Relaxed point defects in Mg3Sn3Ga6Al4P16 (P-43n)

Each is one defect in a periodic cell, named by the atoms that it adds and removes. Nearby atoms may have rearranged, and its site needn't be the most stable one. Unless it was free, the lattice is the bulk crystal's, which may come from another functional.

Mg in place of one Al atom (Al15Ga24Mg13P64Sn12, charge -1), relaxed in r2SCAN:
128
Lattice="11.2053 11.2053 0 11.2053 0 -11.2053 0 11.2053 -11.2053" pbc="T T T"
P 12.537 12.533 -21.079
P 20.979 20.986 -21.014
P 15.502 15.486 -20.917
P 18.202 18.212 -20.874
Ga 11.179 11.192 -19.729
Mg 13.994 13.995 -19.63
Al 19.599 19.603 -19.601
Ga 16.815 16.828 -19.545
P 12.57 9.828 -18.353
P 9.839 12.597 -18.346
P 18.212 15.411 -18.216
P 15.397 18.212 -18.207
P 20.871 18.197 -18.184
P 18.195 20.872 -18.18
P 15.484 12.704 -18.124
P 12.699 15.488 -18.125
Sn 11.207 8.409 -16.811
Mg 8.415 11.218 -16.816
Mg 14.013 11.21 -16.818
Sn 11.209 14.04 -16.804
Ga 16.826 14.068 -16.803
Ga 14.07 16.811 -16.791
Ga 19.523 16.805 -16.811
Ga 16.803 19.521 -16.809
P 12.74 6.987 -15.429
P 15.429 9.671 -15.431
P 6.977 12.733 -15.419
P 18.205 12.739 -15.41
P 9.65 15.422 -15.416
P 15.413 15.399 -15.404
P 20.878 15.433 -15.423
P 12.745 18.2 -15.408
P 18.214 18.214 -15.4
P 15.434 20.877 -15.42
P 9.825 9.827 -15.27
P 12.579 12.588 -15.277
Ga 16.806 16.803 -14.09
Mg 11.216 5.601 -13.996
Al 8.413 8.417 -13.997
Al 14.022 8.399 -14.03
Sn 5.596 11.208 -13.989
Sn 16.807 11.207 -14.011
Al 8.384 14.023 -14.018
Al 13.997 13.994 -14.01
Al 19.599 14.017 -14.021
Mg 11.201 16.804 -14.013
Al 14.015 19.599 -14.021
Ga 11.205 11.215 -13.923
P 15.419 6.994 -12.766
P 6.985 15.429 -12.745
P 18.199 15.434 -12.741
P 15.427 18.191 -12.742
P 12.595 4.068 -12.57
P 9.821 7.141 -12.583
P 7.144 9.825 -12.582
P 12.61 9.799 -12.619
P 18.34 9.821 -12.594
P 4.05 12.577 -12.578
P 9.789 12.612 -12.611
P 15.267 12.587 -12.591
P 20.983 12.605 -12.64
P 12.59 15.269 -12.585
P 9.814 18.337 -12.59
P 12.602 20.976 -12.632
Ga 11.194 2.677 -11.23
Sn 8.414 5.596 -11.198
Sn 14.049 5.601 -11.2
Mg 5.596 8.414 -11.2
Mg 16.802 8.4 -11.217
Ga 11.216 8.482 -11.203
Ga 2.679 11.179 -11.218
Ga 8.485 11.207 -11.192
Ga 13.924 11.203 -11.21
Ga 19.686 11.202 -11.215
Ga 11.2 13.922 -11.207
Mg 5.6 14.013 -11.208
Mg 16.81 14.007 -11.215
Sn 8.394 16.81 -11.202
Sn 14.007 16.81 -11.208
Ga 11.196 19.684 -11.21
P 9.837 4.054 -9.837
P 12.595 7.131 -9.834
P 4.071 9.842 -9.816
P 9.802 9.791 -9.801
P 15.274 9.828 -9.82
P 7.129 12.575 -9.813
P 12.61 12.608 -9.801
P 18.339 12.581 -9.821
P 9.823 15.273 -9.827
P 12.586 18.341 -9.825
P 6.986 6.981 -9.673
P 15.429 15.429 -9.672
Ga 11.203 11.2 -8.485
Al 8.428 2.787 -8.421
Mg 11.211 5.597 -8.397
Al 2.786 8.43 -8.423
Al 8.397 8.385 -8.39
Al 13.994 8.406 -8.417
Sn 5.604 11.206 -8.356
Sn 16.812 11.199 -8.395
Al 8.404 14.002 -8.42
Al 14.017 14.019 -8.399
Mg 11.199 16.81 -8.403
Ga 5.604 5.604 -8.318
P 12.581 9.814 -7.138
P 9.825 12.595 -7.145
P 7.01 4.192 -7.013
P 4.189 7.01 -7.015
P 9.666 6.98 -6.985
P 6.999 9.644 -6.984
P 15.426 12.745 -6.988
P 12.74 15.422 -6.979
Ga 5.604 2.883 -5.601
Ga 2.885 5.604 -5.601
Ga 8.32 5.599 -5.603
Ga 5.603 8.318 -5.606
Sn 11.205 8.388 -5.6
Mg 8.399 11.204 -5.614
Mg 14.007 11.2 -5.608
Sn 11.202 14.003 -5.596
P 4.194 4.191 -4.197
P 7.005 7.005 -4.201
P 9.821 9.82 -4.078
P 12.588 12.582 -4.069
Ga 5.6 5.603 -2.885
Al 2.784 2.789 -2.781
Al 8.411 8.413 -2.798
Ga 11.201 11.196 -2.723

Ga in place of one Sn atom (Al16Ga25Mg12P64Sn11, charge -1), relaxed in r2SCAN:
128
Lattice="11.2053 11.2053 0 11.2053 0 -11.2053 0 11.2053 -11.2053" pbc="T T T"
P 12.613 12.619 -21.004
P 21.003 21.01 -21.001
P 15.348 15.512 -20.945
P 18.181 18.19 -20.874
Ga 11.212 11.216 -19.694
Al 14.041 14.061 -19.641
Ga 16.768 16.782 -19.562
Al 19.591 19.597 -19.603
P 12.579 9.82 -18.341
P 9.826 12.595 -18.343
P 15.416 12.758 -18.202
P 12.742 15.427 -18.191
P 18.207 15.404 -18.226
P 15.398 18.214 -18.225
P 20.871 18.197 -18.185
P 18.189 20.873 -18.187
Sn 11.211 8.395 -16.797
Mg 8.403 11.209 -16.811
Mg 14.012 11.206 -16.814
Sn 11.215 14.012 -16.808
Ga 16.808 14.09 -16.818
Ga 14.093 16.811 -16.817
Ga 19.522 16.803 -16.813
Ga 16.801 19.518 -16.816
P 12.745 6.979 -15.423
P 15.426 9.667 -15.416
P 6.976 12.737 -15.421
P 18.183 12.737 -15.427
P 9.668 15.424 -15.428
P 15.406 15.403 -15.403
P 20.881 15.436 -15.423
P 12.743 18.19 -15.429
P 18.216 18.217 -15.405
P 15.436 20.879 -15.424
P 9.825 9.826 -15.272
P 12.583 12.579 -15.272
Ga 16.813 16.808 -14.091
Mg 11.244 5.577 -13.966
Al 8.422 8.411 -13.992
Al 14.042 8.355 -13.987
Sn 5.595 11.212 -13.987
Sn 16.811 11.2 -13.999
Al 8.385 14.023 -14.016
Al 13.994 13.993 -14.004
Al 19.599 14.02 -14.025
Mg 11.203 16.811 -14.009
Al 14.016 19.602 -14.024
Ga 11.213 11.194 -13.911
P 15.344 6.907 -12.674
P 6.981 15.433 -12.741
P 18.197 15.432 -12.74
P 15.422 18.187 -12.745
P 9.831 7.14 -12.582
P 7.146 9.825 -12.587
P 12.617 9.786 -12.608
P 18.344 9.818 -12.578
P 4.059 12.596 -12.583
P 9.797 12.61 -12.615
P 15.268 12.588 -12.59
P 21.01 12.626 -12.613
P 12.589 15.272 -12.583
P 9.82 18.346 -12.583
P 12.61 21.005 -12.61
P 12.665 4.135 -12.504
Ga 11.245 2.753 -11.232
Sn 8.418 5.605 -11.202
Ga 14.009 5.602 -11.209
Mg 5.603 8.407 -11.211
Ga 11.249 8.448 -11.174
Mg 16.77 8.364 -11.238
Ga 2.717 11.216 -11.202
Ga 8.493 11.201 -11.198
Ga 13.924 11.197 -11.208
Ga 19.698 11.211 -11.21
Ga 11.202 13.918 -11.205
Mg 16.812 14.004 -11.211
Mg 5.562 14.052 -11.182
Sn 8.394 16.811 -11.203
Sn 14.009 16.808 -11.202
Ga 11.202 19.697 -11.203
P 12.67 7.063 -9.905
P 9.834 4.065 -9.828
P 4.071 9.831 -9.82
P 9.809 9.788 -9.801
P 15.277 9.824 -9.824
P 7.128 12.589 -9.832
P 12.612 12.608 -9.799
P 18.343 12.58 -9.818
P 9.824 15.273 -9.828
P 12.587 18.345 -9.824
P 6.983 6.983 -9.671
P 15.432 15.428 -9.669
Al 13.973 8.378 -8.46
Ga 11.208 11.195 -8.484
Al 8.421 2.798 -8.423
Mg 11.245 5.628 -8.447
Al 2.791 8.421 -8.415
Al 8.396 8.393 -8.394
Sn 5.603 11.214 -8.394
Sn 16.801 11.2 -8.401
Al 8.412 13.995 -8.421
Al 14.018 14.017 -8.395
Mg 11.201 16.809 -8.401
Ga 5.607 5.603 -8.314
P 12.593 9.807 -7.147
P 9.83 12.593 -7.143
P 7.011 4.195 -7.003
P 4.195 7.01 -7.009
P 9.674 6.977 -6.99
P 6.983 9.666 -6.983
P 15.428 12.748 -6.983
P 12.74 15.423 -6.981
Ga 5.596 2.892 -5.591
Ga 2.888 5.6 -5.595
Ga 8.318 5.608 -5.597
Ga 5.603 8.321 -5.594
Sn 11.204 8.402 -5.608
Mg 8.406 11.207 -5.611
Mg 14.003 11.204 -5.609
Sn 11.206 14.005 -5.593
P 4.196 4.199 -4.186
P 7 7.007 -4.186
P 9.828 9.827 -4.069
P 12.595 12.592 -4.06
Al 2.764 2.828 -2.755
Ga 5.562 5.633 -2.843
Al 8.413 8.418 -2.794
Ga 11.207 11.214 -2.717

Mg in place of one Ga atom (Al16Ga23Mg13P64Sn12, charge -1), relaxed in r2SCAN:
128
Lattice="11.2053 11.2053 0 11.2053 0 -11.2053 0 11.2053 -11.2053" pbc="T T T"
P 21.025 21.008 -21.006
P 12.58 12.675 -20.933
P 15.431 15.421 -20.868
P 18.191 18.184 -20.872
Ga 11.203 11.246 -19.682
Al 13.996 14.026 -19.585
Al 19.609 19.604 -19.613
Ga 16.805 16.805 -19.524
P 12.576 9.821 -18.347
P 9.8 12.597 -18.325
P 15.432 12.748 -18.188
P 12.743 15.435 -18.169
P 18.216 15.404 -18.21
P 15.403 18.212 -18.212
P 20.873 18.197 -18.185
P 18.193 20.861 -18.194
Sn 11.211 8.408 -16.806
Mg 8.407 11.193 -16.817
Mg 14.007 11.206 -16.822
Sn 11.203 14.007 -16.804
Ga 16.806 14.086 -16.808
Ga 14.09 16.806 -16.809
Ga 19.529 16.809 -16.805
Ga 16.804 19.529 -16.804
P 7.01 12.742 -15.463
P 12.741 6.978 -15.429
P 15.432 9.674 -15.422
P 18.189 12.746 -15.415
P 9.675 15.434 -15.423
P 15.409 15.405 -15.403
P 20.877 15.423 -15.428
P 12.744 18.172 -15.448
P 18.214 18.214 -15.402
P 15.436 20.879 -15.423
P 9.826 9.821 -15.268
P 12.587 12.583 -15.271
Ga 16.806 16.812 -14.083
Mg 11.207 5.599 -14
Al 8.407 8.423 -13.992
Al 14.018 8.388 -14.023
Sn 5.61 11.246 -14.024
Sn 16.815 11.203 -13.998
Al 8.391 14.019 -14.031
Al 13.994 14.001 -14.002
Al 19.61 14.014 -14.008
Mg 11.21 16.817 -14.002
Al 13.992 19.589 -14.04
Ga 11.203 11.208 -13.92
P 15.418 18.194 -12.75
P 15.422 6.978 -12.741
P 4.117 12.655 -12.666
P 6.99 15.424 -12.74
P 18.2 15.437 -12.742
P 12.574 20.928 -12.681
P 12.593 4.061 -12.587
P 9.814 7.138 -12.585
P 7.13 9.838 -12.599
P 12.613 9.798 -12.611
P 18.35 9.824 -12.579
P 9.795 12.616 -12.61
P 15.267 12.588 -12.591
P 21.024 12.608 -12.611
P 12.592 15.273 -12.578
P 9.804 18.334 -12.58
Ga 11.217 2.717 -11.176
Sn 8.399 5.61 -11.19
Sn 14.011 5.589 -11.203
Mg 5.594 8.417 -11.202
Mg 16.809 8.4 -11.208
Ga 11.202 8.484 -11.207
Mg 2.728 11.203 -11.211
Ga 8.474 11.207 -11.205
Ga 13.926 11.205 -11.204
Ga 19.712 11.205 -11.204
Ga 11.202 13.924 -11.201
Mg 5.602 13.998 -11.217
Mg 16.812 14.01 -11.213
Sn 8.398 16.803 -11.21
Sn 14.009 16.82 -11.201
Ga 11.212 19.685 -11.233
P 9.813 4.074 -9.832
P 12.59 7.137 -9.83
P 9.796 9.8 -9.802
P 15.278 9.83 -9.817
P 7.126 12.57 -9.805
P 12.613 12.609 -9.797
P 18.343 12.58 -9.826
P 9.819 15.273 -9.823
P 12.59 18.349 -9.82
P 6.979 6.993 -9.672
P 4.124 9.769 -9.74
P 15.432 15.431 -9.673
Ga 11.202 11.203 -8.485
Al 8.413 2.796 -8.42
Mg 11.208 5.594 -8.409
Al 2.812 8.409 -8.399
Al 8.389 8.393 -8.389
Al 13.995 8.412 -8.416
Sn 5.612 11.168 -8.365
Sn 16.814 11.208 -8.392
Al 8.409 13.992 -8.42
Al 14.019 14.027 -8.396
Mg 11.205 16.814 -8.407
Ga 5.601 5.613 -8.319
P 12.582 9.817 -7.139
P 9.83 12.599 -7.142
P 7.009 4.205 -7.016
P 4.195 7 -6.992
P 9.671 6.98 -6.989
P 15.424 12.747 -6.987
P 12.739 15.428 -6.979
P 7.014 9.658 -6.944
Ga 5.609 2.89 -5.609
Ga 2.894 5.603 -5.603
Ga 8.323 5.601 -5.603
Ga 5.608 8.313 -5.594
Sn 11.199 8.397 -5.601
Mg 8.406 11.222 -5.607
Mg 14.006 11.204 -5.6
Sn 11.215 13.998 -5.594
P 4.2 4.209 -4.216
P 7.008 6.999 -4.191
P 9.796 9.821 -4.092
P 12.582 12.578 -4.06
Ga 5.601 5.594 -2.882
Al 2.812 2.801 -2.814
Al 8.411 8.412 -2.794
Ga 11.202 11.161 -2.724
